Relaxed structures from a DFT study of B on C's site at the Si core of the basal 30° Shockley partial in SiC (P63mc)

They can include metastable forms and reference structures, such as a clean host or a free molecule. Learned potentials proposed many of the starting structures, and made any amorphous part.

The defect in the dipole's cell (BC447Si448, charge -1), relaxed in r2SCAN:
896
Lattice="19.1785 -20.1684 -0.681 18.2296 20.1684 0.7312 0 0 12.3107" pbc="T T T"
Si 11.869 0.265 0.047
Si 20.818 -2.2 0.134
C 15.395 -0.328 0.088
C 17.269 -17.96 0.192
Si 20.834 -17.332 0.196
C 20.887 -15.449 0.249
C 20.897 -5.355 0.243
Si 19.107 -4.731 0.229
C 19.052 -2.831 0.159
C 24.433 -2.797 0.186
Si 15.491 -2.218 0.193
Si 26.208 -2.137 0.197
C 15.551 -15.436 0.285
Si 19.108 -14.815 0.26
C 19.125 -12.94 0.29
C 24.502 -12.927 0.315
Si 15.586 -12.287 0.325
Si 20.926 -12.305 0.292
C 15.587 -10.402 0.325
B 20.934 -10.393 0.303
Si 17.374 -9.773 0.302
Si 22.738 -9.755 0.325
C 17.362 -7.875 0.285
C 22.728 -7.835 0.318
Si 15.586 -7.262 0.299
Si 20.918 -7.265 0.284
C 15.56 -5.374 0.272
Si 13.782 -4.756 0.312
Si 24.472 -4.695 0.279
C 13.741 -2.862 0.276
Si 10.249 -2.318 0.337
C 13.803 -12.904 0.364
C 10.254 -10.391 0.427
C 26.296 -10.402 0.384
Si 12.036 -9.775 0.376
C 12.031 -7.892 0.356
Si 10.253 -7.286 0.417
Si 26.285 -7.213 0.392
C 10.248 -5.414 0.421
C 26.282 -5.298 0.359
Si 28.073 -9.769 0.451
C 28.071 -7.855 0.477
Si 8.479 -4.785 0.496
Si 29.895 -4.699 0.543
C 8.486 -2.907 0.535
C 31.674 -5.351 0.597
C 29.941 -2.801 0.604
Si 8.667 0.248 0.592
C 3.219 -2.847 0.666
Si 4.998 -2.222 0.65
Si 31.754 -2.192 0.69
C 5.074 -0.33 0.748
C 31.88 -0.298 0.837
Si 3.325 0.312 0.777
Si 35.421 0.321 0.838
Si 30.143 0.344 0.91
C 3.425 2.198 0.874
Si 7.05 2.788 0.938
C 8.848 2.114 0.99
C 30.202 2.242 1.025
Si 33.741 2.846 0.961
C 7.091 4.684 0.996
Si 5.3 5.339 0.965
Si 7.109 7.863 1.041
Si 28.481 2.972 1.142
Si 10.698 5.297 1.123
Si 32.019 5.375 1.069
C 10.692 7.212 1.124
C 28.49 4.828 1.163
Si 26.71 5.421 1.24
C 26.707 7.298 1.232
Si 12.473 7.853 1.206
Si 28.487 7.905 1.172
C 12.468 9.753 1.216
Si 24.926 10.399 1.227
C 24.928 12.28 1.223
Si 12.473 12.922 1.248
C 24.998 2.253 1.315
C 12.498 4.684 1.259
C 23.182 4.753 1.322
Si 16.078 5.349 1.328
Si 21.404 5.372 1.343
C 16.053 7.246 1.284
C 21.384 7.264 1.309
Si 17.828 7.875 1.304
Si 23.154 7.896 1.284
C 17.819 9.765 1.292
C 23.149 9.776 1.266
Si 14.25 10.389 1.262
Si 19.597 10.398 1.292
C 14.255 12.29 1.282
C 19.604 12.291 1.299
Si 17.828 12.914 1.308
Si 23.158 12.908 1.27
C 17.853 14.803 1.339
C 23.173 14.79 1.3
Si 16.081 15.437 1.339
Si 21.41 15.43 1.337
Si 25.073 0.353 1.437
C 14.341 2.19 1.423
C 19.706 2.217 1.428
Si 12.524 2.786 1.355
Si 17.918 2.837 1.427
Si 23.224 2.865 1.372
C 17.866 4.726 1.359
C 16.132 17.332 1.4
Si 17.922 17.963 1.417
C 23.343 -0.295 1.527
Si 19.807 0.32 1.535
C 18.002 19.856 1.495
C 18.059 -0.32 1.575
Si 14.452 0.299 1.601
C 19.93 -17.964 1.721
Si 18.166 -17.331 1.741
C 16.392 -2.843 1.732
C 21.73 -2.82 1.695
Si 18.151 -2.211 1.686
Si 23.501 -2.182 1.69
C 12.663 -0.351 1.694
C 18.212 -15.448 1.796
Si 16.448 -14.804 1.824
Si 21.795 -14.821 1.803
C 21.828 -12.944 1.842
Si 18.254 -12.284 1.829
C 14.692 -7.88 1.847
C 20.019 -7.846 1.843
Si 18.249 -7.248 1.821
C 18.22 -5.357 1.781
C 23.585 -5.326 1.824
Si 16.441 -4.737 1.792
Si 21.781 -4.72 1.774
C 27.208 -2.719 1.817
Si 12.828 -2.234 1.807
C 16.467 -12.914 1.856
Si 12.924 -12.275 1.914
Si 23.601 -12.289 1.852
C 12.923 -10.397 1.907
C 18.23 -10.399 1.857
C 23.641 -10.394 1.884
Si 14.702 -9.772 1.867
Si 20.027 -9.76 1.856
Si 25.402 -9.762 1.921
C 25.395 -7.845 1.923
Si 12.914 -7.267 1.883
Si 23.6 -7.225 1.859
C 12.892 -5.379 1.867
Si 11.114 -4.758 1.944
Si 27.191 -4.655 1.904
Si 9.363 -9.775 1.974
C 9.361 -7.899 1.962
Si 7.589 -7.277 2.022
Si 28.966 -7.225 2.034
C 7.597 -5.401 2.045
C 11.066 -2.832 1.951
C 28.977 -5.317 2.051
Si 5.838 -4.75 2.105
Si 7.665 -2.259 2.117
Si 29.052 -2.16 2.144
Si 32.581 -4.723 2.16
C 5.875 -2.858 2.163
C 32.633 -2.826 2.228
Si 2.347 -2.209 2.216
C 7.827 -0.369 2.195
Si 34.432 -2.202 2.266
C 2.419 -0.316 2.293
Si 0.667 0.318 2.316
Si 6.025 0.286 2.277
Si 27.636 0.55 2.347
C 34.521 -0.308 2.366
Si 32.763 0.329 2.402
C 6.127 2.171 2.445
Si 4.345 2.818 2.429
C 29.275 -0.293 2.455
C 32.845 2.218 2.496
C 4.398 4.704 2.488
Si 9.781 2.728 2.62
Si 31.093 2.862 2.566
C 9.792 4.645 2.626
C 31.124 4.75 2.614
Si 8 5.311 2.559
C 8.01 7.222 2.585
C 27.62 2.369 2.705
Si 29.371 5.419 2.694
C 29.374 7.296 2.703
Si 9.792 7.85 2.653
C 9.792 9.755 2.68
Si 11.571 10.392 2.746
Si 25.852 2.918 2.825
C 25.827 4.792 2.798
Si 13.396 5.329 2.8
Si 24.054 5.397 2.845
C 13.377 7.231 2.76
C 24.042 7.282 2.821
Si 15.155 7.865 2.811
Si 20.494 7.884 2.846
Si 25.817 7.903 2.777
C 15.146 9.758 2.807
C 20.486 9.77 2.829
C 25.814 9.777 2.758
Si 16.926 10.393 2.829
Si 22.262 10.402 2.809
C 11.572 12.3 2.772
C 16.933 12.29 2.842
C 22.267 12.29 2.811
Si 15.153 12.914 2.83
Si 20.495 12.914 2.839
C 11.607 2.136 2.897
C 22.356 2.231 2.93
C 15.192 4.714 2.868
C 20.527 4.736 2.894
Si 18.746 5.36 2.89
C 18.721 7.255 2.85
C 15.179 14.806 2.862
C 20.516 14.8 2.87
Si 18.749 15.435 2.888
C 18.795 17.328 2.946
C 26.055 -0.245 2.99
Si 22.446 0.335 3.047
C 17.038 2.207 2.976
Si 15.239 2.824 2.951
Si 20.577 2.847 2.953
C 15.403 -0.333 3.132
C 20.7 -0.309 3.093
Si 17.15 0.31 3.089
C 19.05 -2.83 3.24
Si 20.816 -2.199 3.214
C 17.268 -17.961 3.27
Si 20.834 -17.335 3.272
C 20.886 -15.451 3.329
Si 19.114 -14.808 3.335
C 15.561 -5.374 3.346
C 20.898 -5.345 3.325
Si 19.105 -4.728 3.308
C 13.742 -2.866 3.333
C 24.45 -2.783 3.264
Si 15.492 -2.222 3.258
Si 26.237 -2.117 3.281
Si 11.792 0.255 3.295
C 15.551 -15.435 3.363
C 13.803 -12.904 3.442
C 19.141 -12.914 3.367
C 24.504 -12.925 3.393
Si 15.584 -12.287 3.401
Si 20.929 -12.284 3.364
C 15.579 -10.403 3.406
C 20.93 -10.395 3.409
Si 17.358 -9.773 3.382
Si 22.711 -9.765 3.397
C 12.031 -7.892 3.433
C 17.356 -7.877 3.364
C 22.705 -7.858 3.394
Si 15.582 -7.261 3.377
Si 20.914 -7.24 3.363
C 26.285 -5.297 3.436
Si 13.783 -4.758 3.384
Si 24.479 -4.687 3.357
C 10.253 -10.389 3.505
C 26.302 -10.403 3.468
Si 12.035 -9.775 3.452
Si 28.076 -9.769 3.531
Si 10.252 -7.287 3.485
Si 26.286 -7.212 3.469
C 10.246 -5.416 3.492
C 28.071 -7.855 3.555
Si 8.476 -4.791 3.584
Si 29.894 -4.7 3.626
C 8.473 -2.918 3.646
Si 10.228 -2.316 3.597
C 31.674 -5.351 3.675
C 3.22 -2.846 3.737
C 29.937 -2.803 3.694
Si 4.999 -2.222 3.719
Si 31.748 -2.187 3.774
C 5.082 -0.328 3.792
Si 3.328 0.312 3.834
Si 8.593 0.263 3.841
C 31.86 -0.294 3.933
Si 35.423 0.32 3.916
C 3.427 2.199 3.948
Si 30.103 0.352 4.006
Si 7.035 2.804 4.023
Si 33.74 2.846 4.039
Si 5.299 5.345 4.042
C 8.813 2.138 4.086
C 30.205 2.24 4.109
C 7.083 4.694 4.076
Si 32.019 5.375 4.147
Si 7.112 7.862 4.12
C 10.218 -0.507 4.16
Si 28.475 2.928 4.229
C 28.486 4.803 4.245
Si 10.7 5.297 4.197
C 10.693 7.211 4.2
C 12.504 4.688 4.33
Si 26.712 5.415 4.319
C 26.708 7.295 4.309
Si 12.473 7.852 4.283
Si 28.486 7.907 4.25
C 12.468 9.753 4.294
C 23.149 9.776 4.343
Si 14.25 10.389 4.339
Si 24.926 10.4 4.304
C 24.928 12.281 4.299
Si 12.473 12.922 4.326
Si 23.158 12.909 4.345
C 24.998 2.263 4.39
Si 12.537 2.796 4.426
Si 23.224 2.866 4.447
C 17.865 4.725 4.437
C 23.182 4.754 4.399
Si 16.076 5.348 4.406
Si 21.405 5.373 4.42
C 16.053 7.245 4.362
C 21.384 7.265 4.387
Si 17.828 7.875 4.382
Si 23.153 7.896 4.361
C 17.819 9.764 4.37
Si 19.597 10.398 4.37
C 14.255 12.29 4.36
C 19.604 12.291 4.377
Si 17.828 12.914 4.386
C 17.853 14.803 4.417
C 23.174 14.791 4.373
Si 16.081 15.437 4.416
Si 21.41 15.431 4.412
Si 25.113 0.37 4.497
C 14.358 2.192 4.495
C 19.704 2.216 4.507
Si 17.915 2.835 4.506
C 16.133 17.332 4.477
Si 17.922 17.963 4.495
C 23.364 -0.286 4.587
Si 19.797 0.32 4.615
C 18.003 19.856 4.575
C 18.041 -0.318 4.656
Si 14.537 0.297 4.663
C 19.932 -17.964 4.799
Si 18.167 -17.329 4.817
C 16.383 -2.841 4.811
C 21.736 -2.815 4.771
Si 18.144 -2.209 4.764
Si 23.507 -2.172 4.763
C 12.847 -0.366 4.751
C 18.215 -15.441 4.871
Si 16.447 -14.804 4.901
Si 21.788 -14.809 4.875
C 16.469 -12.912 4.932
C 21.818 -12.915 4.908
Si 18.254 -12.287 4.91
Si 23.605 -12.292 4.928
C 18.254 -10.399 4.92
C 23.613 -10.395 4.949
Si 14.701 -9.777 4.946
Si 20.041 -9.769 4.922
C 14.701 -7.892 4.925
C 20.028 -7.868 4.906
Si 18.246 -7.254 4.894
Si 23.595 -7.232 4.935
C 12.926 -5.418 4.944
C 18.221 -5.362 4.859
C 23.585 -5.332 4.895
Si 16.437 -4.738 4.871
Si 21.785 -4.714 4.853
C 27.199 -2.73 4.898
Si 12.874 -2.261 4.881
Si 12.923 -12.274 4.991
C 12.921 -10.396 4.986
Si 25.395 -9.761 4.991
C 9.363 -7.891 5.04
C 25.39 -7.846 4.998
Si 12.929 -7.286 4.961
Si 11.153 -4.838 5.018
Si 27.189 -4.658 4.982
C 11.166 -3.008 5.02
Si 9.364 -9.771 5.053
Si 7.587 -7.278 5.101
Si 28.966 -7.226 5.112
C 7.589 -5.406 5.125
C 28.975 -5.321 5.13
Si 5.828 -4.756 5.183
Si 32.583 -4.724 5.236
C 5.843 -2.871 5.243
Si 7.601 -2.251 5.199
Si 29.023 -2.148 5.223
C 32.637 -2.829 5.303
Si 2.354 -2.209 5.293
Si 34.434 -2.202 5.343
C 7.614 -0.358 5.295
C 2.437 -0.316 5.37
C 34.527 -0.308 5.441
Si 0.674 0.317 5.394
Si 5.928 0.304 5.368
C 29.162 -0.262 5.516
Si 32.774 0.331 5.471
C 6.101 2.188 5.525
Si 4.332 2.833 5.51
C 32.848 2.22 5.573
Si 31.097 2.864 5.64
C 4.388 4.719 5.566
Si 8.002 5.311 5.636
Si 9.799 2.741 5.687
C 9.798 4.652 5.703
C 31.126 4.751 5.691
C 8.012 7.221 5.664
Si 9.794 7.849 5.731
C 27.591 2.373 5.778
Si 29.372 5.421 5.763
C 13.376 7.228 5.839
C 29.375 7.297 5.778
C 9.794 9.755 5.759
C 25.814 9.779 5.835
Si 11.572 10.392 5.824
C 10.244 -0.515 5.899
Si 25.838 2.929 5.899
C 15.19 4.713 5.949
C 25.821 4.798 5.877
Si 13.393 5.325 5.881
Si 24.051 5.401 5.922
C 18.722 7.255 5.928
C 24.041 7.284 5.898
Si 15.154 7.865 5.889
Si 20.494 7.884 5.924
Si 25.817 7.904 5.854
C 15.146 9.758 5.884
C 20.486 9.77 5.907
Si 16.926 10.393 5.906
Si 22.262 10.402 5.887
C 11.572 12.3 5.85
C 16.933 12.289 5.92
C 22.268 12.291 5.888
Si 15.154 12.914 5.908
Si 20.496 12.915 5.917
C 15.18 14.805 5.939
C 20.518 14.801 5.948
C 25.948 -0.283 6.046
C 11.638 2.154 5.956
C 22.36 2.231 6.007
Si 15.236 2.823 6.031
Si 20.579 2.847 6.03
C 20.529 4.736 5.971
Si 18.746 5.36 5.967
Si 18.75 15.436 5.965
C 18.798 17.329 6.023
Si 22.458 0.336 6.114
Si 27.59 0.554 6.142
C 17.035 2.207 6.058
C 15.395 -0.329 6.243
C 20.707 -0.309 6.166
Si 11.868 0.265 6.202
Si 17.146 0.311 6.187
C 17.269 -17.959 6.347
C 19.052 -2.831 6.314
C 24.433 -2.798 6.341
Si 15.492 -2.219 6.349
Si 20.818 -2.198 6.289
Si 20.833 -17.332 6.351
C 15.551 -15.435 6.441
C 20.886 -15.444 6.404
Si 19.113 -14.806 6.415
C 19.14 -12.913 6.446
Si 20.927 -12.287 6.447
C 17.358 -7.877 6.44
Si 20.917 -7.244 6.44
C 15.561 -5.374 6.427
C 20.898 -5.349 6.398
Si 19.106 -4.729 6.385
Si 24.473 -4.697 6.434
C 13.741 -2.862 6.431
Si 26.209 -2.137 6.352
C 13.803 -12.903 6.519
C 24.504 -12.927 6.47
Si 15.585 -12.287 6.48
C 15.586 -10.402 6.48
C 20.931 -10.397 6.458
C 26.293 -10.403 6.54
Si 12.032 -9.774 6.531
Si 17.368 -9.772 6.458
Si 22.713 -9.764 6.48
C 12.029 -7.892 6.512
C 22.706 -7.859 6.473
Si 15.582 -7.261 6.454
Si 26.284 -7.213 6.548
C 26.282 -5.298 6.514
Si 13.782 -4.756 6.467
Si 10.249 -2.318 6.492
C 10.252 -10.391 6.582
Si 28.073 -9.769 6.606
C 28.069 -7.855 6.632
Si 10.252 -7.285 6.573
C 10.247 -5.413 6.577
Si 8.478 -4.785 6.651
Si 29.896 -4.699 6.699
C 8.485 -2.907 6.691
Si 8.666 0.248 6.747
C 31.675 -5.351 6.752
C 3.219 -2.846 6.821
C 29.941 -2.801 6.759
Si 4.997 -2.221 6.806
Si 31.754 -2.192 6.845
C 5.073 -0.328 6.904
Si 3.324 0.313 6.932
C 31.88 -0.298 6.992
Si 35.421 0.321 6.993
C 3.424 2.201 7.029
Si 30.143 0.344 7.066
C 8.848 2.114 7.145
Si 7.049 2.788 7.094
Si 33.74 2.846 7.117
Si 5.301 5.34 7.12
C 30.202 2.242 7.181
C 7.09 4.684 7.152
Si 32.018 5.375 7.225
Si 7.112 7.861 7.196
Si 28.481 2.972 7.297
C 28.49 4.827 7.318
Si 10.698 5.297 7.278
C 10.693 7.211 7.279
Si 28.486 7.905 7.328
C 12.499 4.683 7.414
Si 26.71 5.42 7.396
C 16.054 7.246 7.439
C 26.706 7.297 7.387
Si 12.474 7.852 7.361
Si 23.153 7.896 7.44
C 12.47 9.753 7.371
C 17.819 9.765 7.448
C 23.148 9.776 7.421
Si 14.251 10.389 7.417
Si 19.597 10.398 7.448
Si 24.926 10.399 7.383
C 14.256 12.29 7.437
C 24.927 12.28 7.378
Si 12.474 12.922 7.403
Si 23.158 12.908 7.425
C 24.998 2.254 7.471
Si 12.524 2.786 7.51
Si 23.224 2.865 7.527
C 17.866 4.726 7.514
C 23.182 4.754 7.478
Si 16.078 5.349 7.483
Si 21.404 5.372 7.498
C 21.384 7.265 7.465
Si 17.828 7.875 7.46
C 19.604 12.291 7.455
Si 17.828 12.914 7.463
C 17.853 14.803 7.495
C 23.173 14.791 7.456
Si 16.081 15.437 7.494
Si 21.41 15.431 7.492
Si 25.074 0.353 7.592
C 14.341 2.19 7.578
C 19.706 2.217 7.584
Si 17.918 2.837 7.583
C 16.132 17.332 7.555
Si 17.922 17.963 7.572
C 18.059 -0.32 7.73
C 23.343 -0.295 7.682
Si 19.807 0.321 7.691
C 18.002 19.856 7.651
C 21.731 -2.818 7.85
Si 18.151 -2.21 7.842
Si 23.502 -2.18 7.845
C 12.663 -0.351 7.85
Si 14.453 0.298 7.756
C 19.929 -17.963 7.875
Si 18.166 -17.328 7.894
C 18.214 -15.44 7.948
C 18.225 -5.362 7.936
Si 16.442 -4.74 7.948
Si 21.783 -4.715 7.931
C 16.393 -2.844 7.887
Si 16.447 -14.804 7.979
Si 21.791 -14.813 7.953
C 16.469 -12.912 8.01
C 21.819 -12.918 7.983
Si 18.254 -12.287 7.992
Si 23.606 -12.292 8.008
C 18.255 -10.399 7.993
C 23.613 -10.395 8.024
Si 14.696 -9.771 8.02
Si 20.041 -9.769 7.989
C 14.69 -7.879 8.002
C 20.029 -7.868 7.977
Si 12.912 -7.266 8.038
Si 18.247 -7.254 7.972
Si 23.595 -7.232 8.019
C 12.892 -5.378 8.022
C 23.583 -5.332 7.975
C 27.208 -2.72 7.972
Si 12.828 -2.234 7.963
Si 12.923 -12.274 8.069
C 12.92 -10.397 8.06
Si 9.362 -9.775 8.13
Si 25.395 -9.761 8.07
C 9.36 -7.899 8.117
C 25.389 -7.847 8.076
Si 11.113 -4.758 8.099
Si 27.191 -4.655 8.059
C 11.066 -2.832 8.106
Si 7.589 -7.276 8.177
Si 28.967 -7.224 8.189
C 7.596 -5.401 8.2
C 28.978 -5.317 8.206
Si 5.838 -4.75 8.26
Si 32.582 -4.723 8.315
C 5.875 -2.857 8.319
Si 7.664 -2.259 8.272
Si 29.052 -2.159 8.299
C 32.633 -2.826 8.383
Si 2.347 -2.209 8.371
Si 34.431 -2.202 8.422
C 7.826 -0.368 8.35
C 2.419 -0.316 8.449
Si 6.024 0.288 8.432
C 34.521 -0.308 8.521
Si 0.666 0.318 8.471
Si 27.636 0.55 8.503
C 29.275 -0.293 8.61
Si 32.763 0.33 8.557
C 6.125 2.174 8.6
Si 4.342 2.821 8.585
C 4.394 4.711 8.643
C 32.845 2.218 8.651
Si 31.093 2.862 8.721
Si 8 5.31 8.715
C 8.012 7.221 8.74
Si 9.781 2.728 8.775
C 9.793 4.645 8.781
C 31.124 4.75 8.769
Si 29.37 5.419 8.849
Si 9.794 7.849 8.808
C 9.795 9.755 8.833
C 27.62 2.369 8.86
C 13.377 7.23 8.916
C 29.374 7.296 8.858
Si 25.817 7.903 8.932
C 25.813 9.777 8.914
Si 11.573 10.392 8.9
C 11.573 12.3 8.927
Si 25.852 2.918 8.98
C 15.192 4.713 9.023
C 20.527 4.736 9.049
C 25.827 4.791 8.953
Si 13.396 5.329 8.955
Si 18.746 5.36 9.046
Si 24.054 5.397 9
C 18.721 7.255 9.006
C 24.042 7.282 8.976
Si 15.155 7.865 8.966
Si 20.494 7.884 9.001
C 15.146 9.758 8.962
C 20.486 9.77 8.985
Si 16.926 10.393 8.984
Si 22.262 10.402 8.965
C 16.933 12.29 8.998
C 22.267 12.29 8.966
Si 15.154 12.914 8.986
Si 20.495 12.914 8.994
C 15.179 14.806 9.017
C 20.516 14.8 9.025
Si 18.749 15.435 9.043
C 26.055 -0.245 9.145
C 11.608 2.135 9.052
C 17.038 2.207 9.131
C 22.357 2.231 9.086
Si 15.24 2.824 9.106
Si 20.577 2.847 9.108
C 18.795 17.328 9.101
C 20.7 -0.309 9.248
Si 17.15 0.31 9.245
Si 22.446 0.335 9.202
C 15.403 -0.333 9.287
C 17.268 -17.96 9.423
Si 20.834 -17.335 9.426
C 19.05 -2.83 9.394
C 24.45 -2.783 9.416
Si 15.492 -2.222 9.414
Si 20.815 -2.199 9.369
Si 26.237 -2.117 9.436
C 20.886 -15.451 9.479
C 15.551 -15.435 9.517
Si 19.114 -14.808 9.494
C 19.141 -12.914 9.524
C 24.504 -12.925 9.546
Si 20.929 -12.284 9.529
C 15.579 -10.403 9.549
C 20.93 -10.395 9.507
Si 17.359 -9.773 9.532
C 17.356 -7.877 9.513
Si 15.582 -7.261 9.531
Si 20.913 -7.24 9.517
C 15.561 -5.374 9.501
C 20.898 -5.345 9.473
Si 13.783 -4.758 9.539
Si 19.105 -4.728 9.464
Si 24.479 -4.688 9.51
C 13.742 -2.866 9.488
Si 11.792 0.255 9.45
C 13.803 -12.904 9.596
Si 15.584 -12.286 9.556
C 26.303 -10.403 9.612
Si 12.035 -9.775 9.607
Si 22.711 -9.765 9.563
C 12.031 -7.892 9.589
C 22.705 -7.858 9.553
Si 10.252 -7.287 9.641
Si 26.286 -7.212 9.624
C 10.246 -5.416 9.647
C 26.285 -5.297 9.589
C 10.253 -10.389 9.66
Si 28.076 -9.769 9.681
C 28.072 -7.855 9.708
Si 8.476 -4.791 9.74
C 31.674 -5.351 9.83
Si 29.894 -4.7 9.781
C 8.473 -2.918 9.801
C 29.937 -2.803 9.849
Si 10.228 -2.317 9.753
C 3.22 -2.846 9.892
Si 4.999 -2.222 9.875
Si 31.748 -2.187 9.93
C 5.082 -0.328 9.947
Si 3.328 0.312 9.99
Si 8.593 0.263 9.996
C 31.86 -0.294 10.088
Si 35.423 0.321 10.07
C 3.428 2.199 10.103
Si 30.103 0.352 10.161
C 8.813 2.138 10.241
Si 7.035 2.803 10.179
Si 33.74 2.847 10.193
C 7.084 4.694 10.231
Si 5.299 5.345 10.199
C 10.218 -0.507 10.315
C 30.205 2.24 10.265
Si 32.019 5.375 10.302
Si 7.112 7.862 10.273
Si 28.475 2.928 10.384
C 28.486 4.803 10.4
Si 10.7 5.297 10.352
C 10.693 7.211 10.356
Si 12.473 7.852 10.439
Si 28.486 7.907 10.406
C 12.468 9.753 10.449
C 24.998 2.262 10.545
C 12.504 4.688 10.485
Si 26.712 5.415 10.474
C 16.053 7.245 10.517
C 21.384 7.265 10.542
C 26.708 7.295 10.465
Si 17.828 7.875 10.538
Si 23.154 7.896 10.517
C 17.819 9.764 10.525
C 23.149 9.776 10.498
Si 14.25 10.389 10.495
Si 19.597 10.398 10.526
Si 24.926 10.4 10.46
C 14.255 12.29 10.515
C 19.604 12.291 10.533
C 24.928 12.281 10.455
Si 12.473 12.922 10.481
Si 17.828 12.914 10.542
Si 23.158 12.909 10.5
C 23.174 14.791 10.529
Si 12.537 2.796 10.581
Si 23.224 2.866 10.602
C 17.865 4.725 10.592
C 23.182 4.754 10.555
Si 16.076 5.348 10.561
Si 21.405 5.373 10.575
C 17.853 14.803 10.573
Si 16.081 15.437 10.572
Si 21.41 15.431 10.567
C 16.133 17.332 10.633
C 23.364 -0.287 10.742
Si 25.113 0.37 10.653
C 14.358 2.192 10.65
C 19.704 2.216 10.662
Si 17.916 2.835 10.661
Si 17.922 17.963 10.65
C 18.003 19.856 10.729
C 18.041 -0.318 10.811
Si 14.537 0.297 10.818
Si 19.797 0.32 10.77
C 21.735 -2.817 10.926
Si 18.144 -2.21 10.92
Si 23.506 -2.174 10.917
C 12.847 -0.366 10.906
C 19.933 -17.965 10.953
Si 18.167 -17.332 10.971
C 18.213 -15.448 11.023
Si 21.792 -14.817 11.027
C 21.825 -12.941 11.049
C 20.018 -7.846 11.04
Si 18.247 -7.248 11.046
C 18.217 -5.356 11.013
C 23.587 -5.326 11.046
Si 16.436 -4.736 11.027
Si 21.783 -4.718 11.009
C 16.381 -2.839 10.966
Si 12.874 -2.261 11.036
Si 16.447 -14.804 11.057
C 16.466 -12.913 11.086
Si 12.924 -12.274 11.146
Si 18.254 -12.285 11.072
Si 23.601 -12.288 11.084
C 12.924 -10.396 11.139
C 18.231 -10.399 11.056
C 23.642 -10.393 11.089
Si 14.706 -9.778 11.099
Si 20.027 -9.76 11.054
Si 25.402 -9.761 11.139
C 14.703 -7.893 11.08
Si 12.931 -7.287 11.116
Si 23.601 -7.225 11.095
C 12.926 -5.418 11.099
Si 27.188 -4.658 11.137
C 27.199 -2.73 11.053
Si 9.365 -9.771 11.208
C 9.363 -7.891 11.196
C 25.396 -7.845 11.151
Si 11.154 -4.838 11.173
C 11.166 -3.009 11.175
Si 7.588 -7.278 11.256
Si 28.966 -7.226 11.267
C 7.589 -5.406 11.28
C 28.975 -5.321 11.285
Si 5.828 -4.756 11.339
Si 32.583 -4.724 11.392
C 5.843 -2.871 11.398
Si 7.602 -2.252 11.354
Si 2.354 -2.209 11.449
Si 29.022 -2.148 11.378
C 32.637 -2.829 11.458
Si 34.434 -2.202 11.498
C 7.615 -0.359 11.451
C 2.438 -0.316 11.525
Si 0.675 0.317 11.549
Si 5.929 0.302 11.524
C 34.527 -0.308 11.596
Si 32.775 0.331 11.626
C 29.162 -0.262 11.671
C 6.103 2.185 11.68
C 32.848 2.22 11.728
Si 4.334 2.83 11.666
C 4.392 4.712 11.721
Si 9.799 2.741 11.843
Si 31.097 2.864 11.796
C 31.126 4.751 11.846
Si 8.002 5.312 11.792
C 8.01 7.222 11.818
C 27.591 2.373 11.934
C 9.798 4.652 11.858
Si 29.372 5.421 11.918
C 29.375 7.297 11.933
Si 9.793 7.849 11.886
C 9.792 9.755 11.912
C 25.821 4.798 12.033
Si 13.393 5.326 12.036
C 13.375 7.228 11.995
Si 15.154 7.864 12.044
Si 25.817 7.904 12.009
C 15.145 9.758 12.04
C 25.814 9.779 11.991
Si 11.571 10.392 11.978
Si 22.262 10.402 12.042
C 11.572 12.3 12.005
C 22.268 12.291 12.044
C 10.244 -0.516 12.054
C 11.638 2.154 12.111
Si 25.838 2.929 12.055
C 15.19 4.713 12.104
C 20.529 4.736 12.126
Si 18.747 5.36 12.123
Si 24.051 5.4 12.078
C 18.722 7.255 12.083
C 24.041 7.284 12.054
Si 20.494 7.884 12.079
C 20.486 9.77 12.063
Si 16.926 10.393 12.062
C 16.933 12.289 12.075
Si 15.154 12.914 12.063
Si 20.496 12.915 12.072
C 15.18 14.806 12.095
C 20.518 14.801 12.103
Si 18.75 15.436 12.121
C 25.948 -0.283 12.202
C 17.035 2.207 12.213
C 22.36 2.231 12.163
Si 15.236 2.823 12.187
Si 20.579 2.847 12.185
C 18.798 17.329 12.178
C 20.708 -0.309 12.321
Si 17.146 0.311 12.342
Si 22.458 0.335 12.269
Si 27.59 0.554 12.297
